Relaxed point defects in AgAlZn3TeS4 (P1)

Each is one defect in a periodic cell, named by the atoms that it adds and removes. Nearby atoms may have rearranged, and its site needn't be the most stable one. Unless it was free, the lattice is the bulk crystal's, which may come from another functional.

One S vacancy (Ag5Al5S19Te5Zn15, charge +2), loosely relaxed in r2SCAN:
49
Lattice="7.9603 6.724 0.0824 -3.4198 8.7142 4.7311 3.5147 -2.8885 9.5011" pbc="T T T"
Zn -0.067 3.4 1.726
S 6.809 8.092 1.87
S 2.156 3.164 2.565
Al 3.208 5.174 2.725
Te 5.649 4.701 3.567
Te -1.202 4.827 3.584
Zn 0.074 7.1 3.803
Zn 6.892 7.075 3.941
S 3.326 13.244 4.33
S 1.125 -0.319 4.399
S 2.246 6.399 4.375
Ag 3.76 8.365 4.409
Ag 2.261 1.902 4.798
S 4.658 1.588 5.635
S -1.024 8.254 5.565
S 5.844 8.31 5.676
Zn -0.623 10.451 5.692
Zn 5.856 3.604 5.992
Zn 6.962 10.363 5.997
Zn 2.38 5.269 6.418
Zn 3.805 12.677 6.43
Zn 9.199 5.286 6.542
S 1.173 3.331 6.552
S 8.026 3.304 6.583
S 4.559 5.087 7.247
S 5.727 11.884 7.33
Al 4.385 0.395 7.553
Al 5.557 7.084 7.556
Al -1.253 7.184 7.557
Te 1.212 6.758 8.285
Te 8.008 6.724 8.384
Zn 1.256 2.314 8.615
Zn 8.055 2.36 8.671
S 3.435 1.624 9.176
S 4.652 8.384 9.202
Zn 2.431 8.771 9.216
Ag 3.519 -2.863 9.49
Ag 4.607 3.867 9.496
Ag 5.779 10.652 9.577
S 6.99 3.515 10.367
S 8.146 10.252 10.388
Zn 8.143 5.549 10.729
Zn 1.283 5.56 10.693
Zn 4.699 7.193 11.239
S 3.483 5.265 11.279
S 0.032 7.075 11.975
S 6.873 7.055 12.053
Al 7.876 9.068 12.281
Te 3.463 8.734 13.028

One S vacancy (Ag5Al5S19Te5Zn15, charge -2), loosely relaxed in r2SCAN:
49
Lattice="7.9603 6.724 0.0824 -3.4198 8.7142 4.7311 3.5147 -2.8885 9.5011" pbc="T T T"
Zn 0.087 3.378 1.783
S 6.819 8.123 1.86
S 2.302 3.239 2.465
Al 3.24 5.233 2.81
Te 5.715 4.614 3.455
Te -1.177 4.859 3.548
Zn 6.864 6.979 3.886
Zn 0.111 7.157 3.905
S 1.136 -0.36 4.34
S 3.415 13.314 4.325
S 2.356 6.586 4.428
Ag 2.367 1.903 4.62
Ag -3.223 8.74 4.802
Ag 3.225 9.268 5.096
S 5.751 8.281 5.571
S -0.857 8.352 5.65
S 4.654 1.598 5.809
Zn 5.815 3.634 5.92
Zn 6.899 10.335 5.989
Zn 3.341 11.59 6.083
Zn 2.329 5.326 6.415
S 1.172 3.307 6.455
Zn 9.19 5.287 6.506
Zn 1.018 10.082 6.532
S 8.005 3.304 6.574
S 5.599 11.824 7.235
S 4.545 5.113 7.251
Al -1.298 7.069 7.451
Al 5.451 7.178 7.527
Al 4.493 0.369 7.662
Te 7.941 6.758 8.323
Te 1.119 6.627 8.362
Zn 1.894 9.195 8.546
Zn 8.094 2.226 8.631
Zn 1.263 2.327 8.553
S 4.354 8.409 9.067
S 3.417 1.618 9.22
Ag 4.628 3.876 9.527
Ag 5.674 10.573 9.485
S 8.102 10.23 10.346
S 7.041 3.518 10.371
Zn 1.264 5.537 10.74
Zn 8.139 5.576 10.712
Zn 4.561 7.365 11.176
S 3.481 5.282 11.312
S 0.017 7.092 12.024
S 6.824 7.078 11.95
Al 7.83 9.078 12.265
Te 3.491 8.609 13.225

One S vacancy (Ag5Al5S19Te5Zn15, charge +1, atomic moments summing to 0.5 μB), loosely relaxed in r2SCAN:
49
Lattice="7.9603 6.724 0.0824 -3.4198 8.7142 4.7311 3.5147 -2.8885 9.5011" pbc="T T T"
Zn -0.091 3.393 1.736
S 6.78 8.097 1.897
S 2.136 3.168 2.564
Al 3.231 5.154 2.753
Te 5.655 4.645 3.537
Te -1.198 4.831 3.596
Zn 0.102 7.108 3.765
Zn 6.862 7.011 3.954
S 2.248 6.396 4.375
Ag 3.763 8.364 4.411
S 9.071 6.41 4.508
Ag 2.292 1.878 4.773
Ag -3.332 8.702 4.822
S -0.871 8.287 5.547
S 4.674 1.569 5.633
S 5.847 8.293 5.681
Zn -0.575 10.481 5.701
Zn 5.83 3.633 5.968
Zn 6.987 10.33 6.022
Zn 4.107 13.145 6.44
S 1.219 3.319 6.528
Zn 2.353 5.31 6.458
Zn 9.202 5.286 6.549
S 7.996 3.322 6.587
S 4.541 5.099 7.262
S 5.75 11.734 7.371
Al 4.381 0.379 7.545
Al -1.487 7.157 7.454
Al 5.551 7.087 7.564
Te 1.076 6.764 8.256
Te 7.997 6.722 8.394
Zn 1.255 2.315 8.596
Zn 8.066 2.37 8.667
S 3.427 1.607 9.173
S 4.614 8.378 9.195
Zn 2.38 8.731 9.157
Ag 4.606 3.846 9.486
Ag 5.782 10.621 9.642
S 6.978 3.494 10.379
S 8.169 10.234 10.386
Zn 8.121 5.527 10.74
Zn 1.254 5.584 10.654
S 3.464 5.267 11.244
Zn 4.694 7.188 11.228
S 0.026 7.053 12.022
S 6.864 7.05 12.049
Al 7.865 9.073 12.289
Te 3.473 8.739 13.013
S 6.813 10.342 13.797

One S vacancy (Ag5Al5S19Te5Zn15, charge -1, atomic moments summing to 0.6 μB), relaxed in r2SCAN:
49
Lattice="7.9603 6.724 0.0824 -3.4198 8.7142 4.7311 3.5147 -2.8885 9.5011" pbc="T T T"
Zn 0.103 3.357 1.702
S 6.798 8.132 1.858
S 2.334 3.146 2.476
Al 3.241 5.192 2.811
Te 5.724 4.676 3.499
Te -1.141 4.832 3.527
Zn 0.126 7.141 3.877
Zn 6.839 7.061 3.915
S 3.421 13.298 4.344
S 1.11 -0.332 4.361
S 2.336 6.518 4.413
Ag 2.377 1.895 4.719
Ag -3.312 8.786 4.748
S 4.758 1.518 5.595
S -0.95 8.335 5.612
S 5.661 8.318 5.594
Ag 3.048 9.493 5.605
Zn 5.82 3.585 5.925
Zn 6.906 10.31 5.969
Zn 0.547 10.154 6.341
Zn 3.495 11.925 6.285
Zn 2.326 5.274 6.392
S 1.157 3.274 6.486
Zn 9.184 5.285 6.517
S 8.016 3.292 6.575
S 4.547 5.081 7.235
S 5.679 11.833 7.28
Al 4.511 0.355 7.52
Al -1.297 7.115 7.484
Al 5.477 7.141 7.521
Zn 2.124 9.178 8.217
Te 1.145 6.682 8.298
Te 7.937 6.717 8.371
Zn 1.272 2.275 8.57
Zn 8.101 2.251 8.645
S 3.471 1.595 9.124
S 4.399 8.39 9.065
Ag 4.634 3.87 9.515
Ag 5.71 10.55 9.525
S 7.03 3.48 10.386
S 8.132 10.204 10.363
Zn 1.286 5.537 10.684
Zn 8.084 5.562 10.792
Zn 4.615 7.328 11.188
S 3.49 5.277 11.295
S 0.031 7.077 11.964
S 6.815 7.035 12.115
Al 7.852 9.042 12.288
Te 3.505 8.618 13.198

One Te vacancy (Ag5Al5S20Te4Zn15, charge +2), relaxed in r2SCAN:
49
Lattice="7.9603 6.724 0.0824 -3.4198 8.7142 4.7311 3.5147 -2.8885 9.5011" pbc="T T T"
Zn -0.035 3.346 1.668
S 6.802 8.051 1.87
S 2.191 3.161 2.526
Al 2.685 5.309 2.576
Te -1.157 4.826 3.556
Zn 0.028 7.175 3.873
Zn 7.145 7.504 4.031
S 2.28 6.5 4.393
S 3.402 13.208 4.399
S 9.041 6.335 4.477
Ag 2.236 1.865 4.782
Ag 3.384 8.838 4.843
S 4.674 1.573 5.613
S -1.026 8.371 5.586
S 5.78 8.334 5.659
Zn 0.07 10.431 5.892
Zn 6.931 10.39 6.032
Zn 3.674 11.816 6.173
Zn 5.825 3.39 6.429
Zn 2.304 5.297 6.441
S 1.16 3.319 6.522
S 8.053 3.26 6.583
Zn 9.196 5.266 6.573
S 2.223 10.195 6.666
S 4.557 5.109 7.193
S 5.639 11.869 7.336
Al 4.411 0.344 7.513
Al -1.299 7.164 7.469
Al 5.585 7.106 7.562
Te 1.155 6.771 8.294
Te 8.021 6.716 8.393
Zn 8.137 2.197 8.634
Zn 1.264 2.32 8.601
Zn 2.394 9.055 8.676
S 3.46 1.616 9.136
S 4.572 8.35 9.152
Ag 4.715 3.83 9.499
Ag 5.764 10.55 9.543
S 7.137 3.456 10.39
S 8.145 10.258 10.369
Zn 1.315 5.564 10.649
Zn 8.133 5.59 10.78
Zn 4.677 7.21 11.189
S 3.517 5.222 11.259
S 0.029 7.039 11.962
S 6.868 7.056 12.053
Al 7.885 9.073 12.259
Te 3.46 8.658 13.036
Ag 0.138 5.842 14.199

One Te vacancy (Ag5Al5S20Te4Zn15, charge -2), relaxed in r2SCAN:
49
Lattice="7.9603 6.724 0.0824 -3.4198 8.7142 4.7311 3.5147 -2.8885 9.5011" pbc="T T T"
Zn 0.161 3.368 1.806
S 6.824 8.106 1.903
S 2.452 3.417 2.608
Al 3.617 5.525 2.872
Te -1.16 4.837 3.553
Zn 5.817 6.655 3.582
Zn 0.039 7.164 3.88
S 8.929 6.328 4.372
S 2.237 6.559 4.418
S 3.386 13.153 4.494
Ag 2.247 1.778 4.66
Ag 4.524 15.379 4.845
Ag 3.393 8.837 4.858
Zn 6.026 3.639 5.457
S 4.672 1.528 5.615
S 5.795 8.248 5.56
S -0.991 8.393 5.627
Zn 6.9 10.307 5.969
Zn 0.111 10.489 6.061
Zn 2.372 5.287 6.375
Zn 9.228 5.256 6.397
S 1.178 3.3 6.479
S 8.069 3.282 6.61
S 2.306 10.223 6.678
S 4.647 5.039 7.005
S 5.664 11.839 7.291
Al 4.453 0.359 7.518
Al -1.331 7.132 7.511
Al 5.518 7.091 7.456
Zn 3.275 12.034 7.903
Te 1.168 6.694 8.279
Te 8 6.746 8.271
Zn 1.303 2.301 8.572
Zn 2.313 9.015 8.643
Zn 8.232 2.301 8.67
S 4.563 8.317 9.129
S 3.484 1.58 9.174
Ag 4.649 3.902 9.332
Ag 5.779 10.604 9.548
S 7.021 3.567 10.281
S 8.187 10.217 10.395
Zn 8.197 5.589 10.63
Zn 1.308 5.57 10.678
Zn 4.669 7.243 11.23
S 3.516 5.234 11.256
S 0.037 7.052 11.983
S 6.896 7.054 12.002
Al 7.829 9.106 12.353
Te 3.485 8.692 13.098

One Te vacancy (Ag5Al5S20Te4Zn15, charge +1, atomic moments summing to 0.5 μB), loosely relaxed in r2SCAN:
49
Lattice="7.9603 6.724 0.0824 -3.4198 8.7142 4.7311 3.5147 -2.8885 9.5011" pbc="T T T"
Zn 0.065 3.349 1.678
S 6.816 8.09 1.871
Al 2.259 5.398 2.397
S 2.239 3.114 2.556
Te -1.156 4.826 3.546
Zn 0.109 7.163 3.882
Zn 7.174 7.536 4.019
S 2.322 6.517 4.406
S 3.411 13.196 4.383
S 9.038 6.324 4.485
Ag -3.387 8.722 4.726
Ag 2.232 1.871 4.781
Ag 3.384 8.838 4.844
S 4.674 1.556 5.619
S -1.021 8.351 5.572
S 5.794 8.327 5.66
Zn 0.053 10.42 5.927
Zn 6.935 10.398 6.012
Zn 3.702 11.783 6.132
Zn 5.805 3.383 6.448
Zn 2.324 5.329 6.399
S 1.166 3.343 6.521
S 8.039 3.243 6.569
Zn 9.171 5.253 6.58
S 2.23 10.193 6.663
S 4.556 5.101 7.24
S 5.65 11.87 7.335
Al 4.411 0.327 7.517
Al -1.3 7.172 7.466
Al 5.586 7.099 7.564
Te 1.15 6.768 8.292
Te 8.023 6.724 8.394
Zn 1.278 2.329 8.585
Zn 8.136 2.223 8.654
Zn 2.393 9.054 8.669
S 3.451 1.596 9.114
S 4.573 8.354 9.152
Ag 5.782 10.545 9.537
Ag 4.749 3.801 9.57
S 7.227 3.434 10.403
S 8.16 10.254 10.37
Zn 1.306 5.578 10.657
Zn 8.125 5.547 10.782
Zn 4.666 7.244 11.213
S 3.492 5.275 11.282
S 0.007 7.028 11.975
S 6.871 7.05 12.044
Al 7.898 9.055 12.259
Te 3.461 8.667 13.058

One Te vacancy (Ag5Al5S20Te4Zn15, charge -1, atomic moments summing to 0.5 μB), relaxed in r2SCAN:
49
Lattice="7.9603 6.724 0.0824 -3.4198 8.7142 4.7311 3.5147 -2.8885 9.5011" pbc="T T T"
Zn -0.013 3.375 1.674
S 6.812 8.047 1.838
S 2.177 3.149 2.471
Al 3.458 5.065 2.717
Zn 5.598 3.716 3.114
Te -1.164 4.827 3.546
Zn 0.196 7.075 3.81
Zn 7.159 7.455 3.995
S 2.429 6.424 4.316
S 9.096 6.331 4.441
S 3.326 13.145 4.461
Ag 2.284 1.9 4.715
Ag 4.596 15.274 4.798
Ag 3.353 8.861 4.886
S -0.95 8.271 5.543
S 4.68 1.517 5.606
Zn 5.932 3.626 5.606
S 5.819 8.341 5.632
Zn 0.07 10.354 5.954
Zn 6.897 10.478 6.076
Zn 2.414 5.304 6.37
S 1.171 3.339 6.493
S 8.029 3.265 6.529
Zn 9.22 5.214 6.526
S 2.238 10.32 6.711
S 4.656 5.064 7.082
S 5.566 11.887 7.291
Al -1.293 7.055 7.437
Al 4.447 0.334 7.507
Al 5.573 7.083 7.515
Te 1.195 6.71 8.268
Te 8.025 6.704 8.357
Zn 1.283 2.315 8.569
Zn 8.183 2.281 8.611
Zn 2.348 9.044 8.613
S 3.463 1.604 9.114
S 4.581 8.338 9.121
Ag 4.677 3.892 9.375
Ag 5.822 10.621 9.466
S 7.033 3.465 10.326
S 8.174 10.21 10.387
Zn 1.32 5.536 10.66
Zn 8.102 5.505 10.746
S 3.536 5.225 11.242
Zn 4.672 7.239 11.204
S 0.046 7.019 11.984
S 6.882 7.042 12.036
Al 7.822 9.112 12.352
Te 3.47 8.669 13.062

One Te vacancy (Ag5Al5S20Te4Zn15, charge -3, atomic moments summing to 0.5 μB), loosely relaxed in r2SCAN:
49
Lattice="7.9603 6.724 0.0824 -3.4198 8.7142 4.7311 3.5147 -2.8885 9.5011" pbc="T T T"
Zn 0.138 3.353 1.759
S 6.85 8.126 1.805
S 2.332 3.333 2.544
Al 3.859 5.395 2.821
Zn 5.741 3.622 3.183
Te -1.144 4.814 3.552
Zn 5.873 6.852 3.621
Zn 0.149 7.081 3.87
S 8.966 6.33 4.367
S 2.368 6.477 4.36
S 3.385 13.123 4.469
Ag 2.249 1.803 4.621
Ag 4.569 15.315 4.842
Ag 3.368 8.837 4.886
Zn 6.035 3.609 5.538
S 4.662 1.487 5.645
S -0.957 8.302 5.599
S 5.801 8.371 5.636
Zn 0.035 10.414 6.065
Zn 6.925 10.416 6.069
Zn 9.241 5.245 6.374
Zn 2.435 5.298 6.366
S 1.219 3.323 6.472
S 8.09 3.264 6.597
S 2.237 10.25 6.699
S 4.678 5.084 7.08
S 5.641 11.858 7.305
Al 4.452 0.321 7.531
Al -1.317 7.085 7.515
Al 5.536 7.143 7.48
Te 1.201 6.695 8.276
Te 8.021 6.743 8.257
Zn 1.319 2.304 8.543
Zn 2.336 9.041 8.649
Zn 8.232 2.289 8.669
S 3.489 1.594 9.146
S 4.579 8.339 9.168
Ag 4.678 3.9 9.366
Ag 5.82 10.626 9.502
S 7.052 3.547 10.276
S 8.213 10.206 10.383
Zn 8.201 5.568 10.613
Zn 1.331 5.556 10.671
Zn 4.682 7.242 11.249
S 3.538 5.224 11.273
S 0.041 7.014 11.994
S 6.917 7.043 11.999
Al 7.862 9.095 12.344
Te 3.482 8.672 13.106

One Ag vacancy (Ag4Al5S20Te5Zn15, charge -1), loosely relaxed in r2SCAN:
49
Lattice="7.9603 6.724 0.0824 -3.4198 8.7142 4.7311 3.5147 -2.8885 9.5011" pbc="T T T"
Zn 0.001 3.302 1.68
S 6.86 8.03 1.772
S 2.233 3.17 2.497
Al 3.224 5.185 2.782
Te -1.164 4.806 3.54
Te 5.677 4.797 3.605
Zn 6.902 7.136 3.869
Zn 0.014 7.163 3.905
S 1.129 -0.317 4.376
S 2.235 6.438 4.397
S 3.433 13.256 4.437
Ag 2.318 1.93 4.749
Ag 3.427 8.69 4.785
S 4.713 1.561 5.627
S 5.828 8.315 5.637
S -1.102 8.357 5.561
Zn 0.065 10.337 5.933
Zn 5.834 3.617 5.975
Zn 6.933 10.383 5.997
Zn 3.45 12.087 6.437
S 1.169 3.328 6.54
Zn 2.336 5.321 6.46
Zn 9.247 5.28 6.517
S 8.022 3.311 6.603
S 2.276 10.088 6.568
S 4.549 5.112 7.275
S 5.658 11.868 7.3
Al 4.404 0.338 7.521
Al 5.549 7.129 7.547
Al -1.315 7.183 7.455
Te 1.13 6.746 8.33
Te 7.99 6.719 8.372
Zn 1.257 2.302 8.616
Zn 2.36 9.057 8.634
Zn 8.187 2.28 8.678
S 3.455 1.62 9.141
S 4.565 8.374 9.165
Ag 4.632 3.865 9.536
Ag 5.753 10.629 9.553
S 7.028 3.479 10.377
S 8.134 10.224 10.417
Zn 8.192 5.519 10.756
Zn 1.237 5.588 10.751
Zn 4.654 7.245 11.232
S 3.464 5.267 11.304
S 6.876 7.026 12.021
S 0.003 7.049 12.067
Al 7.833 9.063 12.35
Te 3.46 8.706 13.074

One Zn vacancy (Ag5Al5S20Te5Zn14, charge -2), loosely relaxed in r2SCAN:
49
Lattice="7.9603 6.724 0.0824 -3.4198 8.7142 4.7311 3.5147 -2.8885 9.5011" pbc="T T T"
Zn 0.114 3.378 1.7
S 6.821 8.133 1.847
S 2.265 3.216 2.444
Al 3.162 5.189 2.792
Te -1.179 4.807 3.536
Te 5.665 4.803 3.585
Zn 6.909 7.084 3.913
Zn -0.005 7.158 3.94
S 1.147 -0.323 4.366
S 2.242 6.49 4.409
S 3.338 13.186 4.43
Ag 2.335 1.995 4.635
Ag -3.356 8.677 4.743
Ag 3.412 8.754 4.859
S 4.707 1.557 5.605
S -1.022 8.343 5.6
S 5.847 8.302 5.649
Zn 5.824 3.605 5.925
Zn 6.933 10.379 6.005
Zn 2.339 5.339 6.444
S 1.182 3.33 6.516
Zn 9.205 5.269 6.497
S 2.216 10.107 6.546
Zn 3.441 11.97 6.487
S 8.002 3.29 6.618
S 4.562 5.106 7.264
S 5.667 11.844 7.329
Al -1.302 7.159 7.428
Al 4.513 0.37 7.523
Al 5.543 7.126 7.561
Te 1.155 6.768 8.314
Te 8.004 6.723 8.362
Zn 2.395 9.128 8.547
Zn 1.266 2.321 8.593
Zn 8.019 2.156 8.662
S 3.446 1.619 9.115
S 4.56 8.346 9.189
Ag 4.629 3.859 9.529
Ag 5.728 10.598 9.571
S 7.025 3.5 10.382
S 8.138 10.236 10.413
Zn 8.136 5.541 10.747
Zn 1.298 5.583 10.68
S 3.482 5.248 11.314
Zn 4.58 7.306 11.313
S 6.855 7.038 12.03
S 0.023 7.076 11.979
Al 7.84 9.05 12.333
Te 3.409 8.577 13.232

One Zn vacancy (Ag5Al5S20Te5Zn14, charge -1, atomic moments summing to 0.7 μB), relaxed in r2SCAN:
49
Lattice="7.9603 6.724 0.0824 -3.4198 8.7142 4.7311 3.5147 -2.8885 9.5011" pbc="T T T"
Zn 0.089 3.388 1.681
S 6.818 8.14 1.862
S 2.266 3.219 2.418
Al 3.189 5.211 2.78
Te -1.168 4.805 3.539
Te 5.669 4.789 3.585
Zn 6.904 7.084 3.924
Zn -0.012 7.158 3.939
S 1.142 -0.313 4.368
S 2.237 6.485 4.406
S 3.348 13.179 4.422
Ag 2.345 2.006 4.62
Ag -3.399 8.681 4.755
Ag 3.425 8.747 4.845
S 4.709 1.537 5.601
S -1.052 8.352 5.584
S 5.82 8.3 5.668
Zn 5.814 3.592 5.934
Zn 6.925 10.371 6.003
Zn 2.341 5.337 6.445
S 1.186 3.326 6.484
Zn 9.203 5.263 6.494
Zn 3.474 11.99 6.483
S 7.997 3.284 6.61
S 2.258 10.102 6.552
S 4.555 5.099 7.264
S 5.683 11.846 7.328
Al -1.305 7.172 7.427
Al 4.484 0.359 7.527
Al 5.54 7.114 7.583
Te 1.15 6.761 8.305
Te 8.008 6.722 8.361
Zn 1.266 2.323 8.575
Zn 2.407 9.1 8.563
Zn 8.04 2.191 8.665
S 3.443 1.629 9.114
S 4.564 8.34 9.219
Ag 4.628 3.871 9.529
Ag 5.73 10.599 9.568
S 7.025 3.513 10.376
S 8.14 10.237 10.394
Zn 1.292 5.581 10.677
Zn 8.137 5.55 10.745
S 3.477 5.247 11.316
Zn 4.595 7.272 11.324
S 0.015 7.061 11.987
S 6.855 7.04 12.05
Al 7.852 9.057 12.313
Te 3.402 8.599 13.282

One Al vacancy (Ag5Al4S20Te5Zn15, charge -3), loosely relaxed in r2SCAN:
49
Lattice="7.9603 6.724 0.0824 -3.4198 8.7142 4.7311 3.5147 -2.8885 9.5011" pbc="T T T"
Ag 7.918 6.7 0.121
Zn 0.161 3.264 1.732
S 6.765 8.122 1.86
S 2.251 3.159 2.512
Te -1.137 4.814 3.517
Te 5.457 4.825 3.568
Zn 6.827 6.957 3.884
Zn 0.174 7.117 3.938
S 1.124 -0.318 4.376
S 2.265 6.462 4.384
S 3.346 13.16 4.429
Ag 2.301 1.997 4.695
Ag 3.366 8.636 4.815
S 4.706 1.579 5.64
S -1.056 8.303 5.592
S 5.828 8.32 5.628
Zn 5.88 3.704 5.824
Zn 6.949 10.368 5.96
Zn -0.002 10.395 6.054
Zn 2.355 5.4 6.345
Zn 9.182 5.295 6.508
S 8.045 3.298 6.562
S 1.181 3.374 6.553
S 2.265 10.103 6.573
Zn 3.371 12.16 6.617
S 4.56 5.119 7.275
S 5.661 11.855 7.29
Al 4.459 0.397 7.545
Al -1.311 7.145 7.506
Al 5.535 7.13 7.521
Te 1.148 6.753 8.339
Te 7.997 6.77 8.355
Zn 1.298 2.334 8.599
Zn 2.336 9.1 8.636
Zn 8.059 2.39 8.71
S 3.463 1.616 9.162
S 4.551 8.367 9.158
Ag 4.778 3.874 9.539
Ag 5.765 10.605 9.527
S 7.054 3.453 10.395
S 8.149 10.238 10.43
Zn 8.07 5.423 10.686
Zn 1.296 5.586 10.715
Zn 4.654 7.24 11.244
S 3.478 5.251 11.316
S 6.878 7.034 12.014
S 0.016 7.089 12.008
Al 7.875 9.03 12.346
Te 3.481 8.691 13.087

One Al vacancy (Ag5Al4S20Te5Zn15, charge -2, atomic moments summing to 0.7 μB), loosely relaxed in r2SCAN:
49
Lattice="7.9603 6.724 0.0824 -3.4198 8.7142 4.7311 3.5147 -2.8885 9.5011" pbc="T T T"
Zn 0.175 3.297 1.743
S 6.801 8.137 1.825
S 2.267 3.119 2.552
Te -1.119 4.82 3.532
Te 5.443 4.892 3.492
Zn 0.224 7.102 3.929
Zn 6.818 7.069 3.873
S 2.327 6.423 4.411
S 9.024 6.39 4.439
S 3.342 13.18 4.383
Ag 2.264 1.949 4.736
Ag 3.348 8.638 4.818
Ag 4.537 15.404 4.839
S 4.678 1.568 5.627
S -1.029 8.284 5.571
S 5.816 8.334 5.638
Zn 5.754 3.7 5.852
Zn -0.003 10.377 6.039
Zn 6.944 10.382 5.978
Zn 2.324 5.398 6.401
S 7.962 3.324 6.522
Zn 9.174 5.289 6.502
Zn 3.358 12.137 6.517
S 1.173 3.367 6.572
S 2.26 10.1 6.571
S 4.551 5.113 7.323
S 5.614 11.864 7.287
Al 4.454 0.389 7.545
Al -1.332 7.144 7.489
Al 5.537 7.137 7.534
Te 1.125 6.763 8.355
Te 8.004 6.764 8.35
Zn 1.307 2.332 8.619
Zn 2.346 9.093 8.636
Zn 8.052 2.373 8.66
S 3.485 1.622 9.173
S 4.554 8.369 9.169
Ag 5.77 10.613 9.536
Ag 4.816 3.844 9.597
S 7.14 3.43 10.436
S 8.151 10.243 10.425
Zn 8.111 5.457 10.67
Zn 1.314 5.575 10.727
S 3.51 5.245 11.321
Zn 4.671 7.245 11.254
S 6.895 7.024 12.018
S 0.01 7.084 11.998
Al 7.893 9.024 12.329
Te 3.474 8.685 13.089

One interstitial S atom (Ag5Al5S21Te5Zn15, charge -2), loosely relaxed in r2SCAN:
51
Lattice="7.9603 6.724 0.0824 -3.4198 8.7142 4.7311 3.5147 -2.8885 9.5011" pbc="T T T"
Zn 0.135 3.379 1.739
S 6.962 8.124 1.782
S 2.336 3.191 2.477
Al 3.35 5.345 2.856
Te -1.31 4.799 3.455
Te 5.874 4.571 3.553
S 4.185 7.343 3.576
Zn 0.03 7.105 3.836
Zn 6.608 7.139 3.874
S 1.112 -0.318 4.349
S 1.717 5.674 4.431
S 3.383 13.21 4.384
Ag 2.274 1.925 4.693
Ag 3.065 8.818 4.961
S 4.701 1.562 5.626
S -1.005 8.326 5.558
S 6.128 8.426 5.807
Zn 5.902 3.574 5.945
Zn 0.011 10.408 5.896
Zn 7.212 10.441 5.962
Zn 3.615 12.012 6.382
S 8.094 3.261 6.535
Zn 2.472 5.298 6.531
Zn 9.18 5.312 6.482
S 2.2 10.173 6.604
S 1.352 3.259 6.662
S 4.686 5.171 7.21
S 5.813 11.865 7.208
Al 4.421 0.371 7.524
Al -1.28 7.19 7.5
Al 5.695 7.184 7.567
Te 1.194 6.786 8.283
Te 8.056 6.593 8.495
Zn 8.116 2.2 8.575
Zn 2.351 9.097 8.633
Zn 1.264 2.191 8.669
S 4.545 8.42 9.089
S 3.49 1.603 9.157
Ag 4.668 3.872 9.433
Ag 5.784 10.634 9.437
S 7.003 3.32 10.199
S 8.163 10.319 10.328
Zn 1.338 5.6 10.637
Zn 8.127 5.367 10.969
Zn 4.597 7.276 11.11
S 3.519 5.239 11.251
S 6.753 7.24 11.821
S 0.032 7.068 11.925
Al 7.788 9.119 12.197
Te 3.438 8.632 13.008
Ag 0.129 5.815 14.162

One interstitial S atom (Ag5Al5S21Te5Zn15, charge -1, atomic moments summing to 0.7 μB), loosely relaxed in r2SCAN:
51
Lattice="7.9603 6.724 0.0824 -3.4198 8.7142 4.7311 3.5147 -2.8885 9.5011" pbc="T T T"
Zn 0.152 3.429 1.669
S 7.013 8.161 1.776
S 2.316 3.266 2.53
Al 3.339 5.348 2.808
Te 5.849 4.49 3.487
Te -1.257 4.758 3.487
S 4.524 7.113 3.633
Zn -0.2 7.123 3.823
Zn 6.889 7.159 3.907
S 1.119 -0.293 4.394
S 1.831 6.211 4.421
S 3.375 13.166 4.352
Ag 2.338 1.936 4.701
Ag 3.044 8.565 4.823
S 4.725 1.553 5.608
S -1.065 8.397 5.593
S 6.088 8.469 5.837
Zn 5.864 3.603 5.958
Zn 0.046 10.457 5.952
Zn 7.159 10.456 6.039
Zn 3.615 11.936 6.311
S 8.059 3.282 6.544
Zn 9.159 5.312 6.539
Zn 2.391 5.355 6.486
S 2.259 10.058 6.521
S 1.343 3.32 6.582
S 4.632 5.211 7.16
S 5.776 11.887 7.244
Al 4.429 0.365 7.508
Al -1.308 7.212 7.494
Al 5.676 7.194 7.587
Te 1.149 6.788 8.304
Te 8.049 6.631 8.508
Zn 1.279 2.23 8.603
Zn 8.098 2.218 8.584
Zn 2.385 9.081 8.623
S 3.499 1.643 9.111
S 4.556 8.384 9.163
Ag 4.628 3.93 9.374
Ag 5.756 10.625 9.469
S 6.961 3.384 10.196
S 8.134 10.232 10.339
Zn 1.256 5.563 10.629
Zn 8.19 5.317 10.966
S 3.437 5.221 11.236
Zn 4.6 7.21 11.175
S 0.013 7.072 11.929
S 6.773 7.06 11.969
Al 7.807 9.017 12.217
Te 3.445 8.633 13.04
Ag 8.033 12.516 14.216

One interstitial Te atom (Ag5Al5S20Te6Zn15, charge -2), relaxed in r2SCAN:
51
Lattice="7.9603 6.724 0.0824 -3.4198 8.7142 4.7311 3.5147 -2.8885 9.5011" pbc="T T T"
Zn 0.269 2.847 1.426
S 6.377 8.167 1.953
S 2.393 3.333 2.533
Al 3.474 5.249 2.566
Te -1.068 4.651 3.366
Te 5.83 4.785 3.552
Zn 0.364 6.857 3.615
Zn 6.869 7.151 3.958
S 2.655 6.504 4.105
S 1.121 -0.184 4.35
S 3.274 13.003 4.402
Ag 2.274 2.063 4.738
Ag 3.481 8.778 4.775
Te -1.877 9.184 5.521
S 4.651 1.678 5.657
S 5.844 8.427 5.661
S 0.393 7.135 5.832
Zn 7.005 10.52 5.935
Zn 0.223 10.572 5.943
Zn 5.704 3.752 5.981
Zn 9.094 5.462 6.444
S 7.958 3.46 6.477
Zn 2.047 5.627 6.452
Zn 3.585 11.992 6.517
S 1.207 3.448 6.583
S 2.331 10.066 6.617
S 4.42 5.272 7.22
S 5.742 11.926 7.303
S 3.224 -1.518 7.363
Al -1.238 7.317 7.36
Al 4.345 0.45 7.537
Al 5.476 7.238 7.536
Te 7.913 6.86 8.377
Zn 8.105 2.379 8.475
Zn 1.237 2.431 8.65
Zn 2.293 9.077 8.722
Te 1.107 6.8 8.776
S 3.4 1.613 9.202
S 4.545 8.488 9.175
Ag 4.472 3.944 9.409
Ag 10.4 3.816 9.49
Ag 5.766 10.714 9.538
S 6.93 3.518 10.14
S 8.115 10.315 10.488
Zn 7.801 5.618 10.695
Zn 1.226 5.634 11.03
Zn 4.545 7.332 11.212
S 3.48 5.293 11.325
S 6.716 7.122 12.046
Al 7.935 9.009 12.305
Te 3.422 8.831 13.01
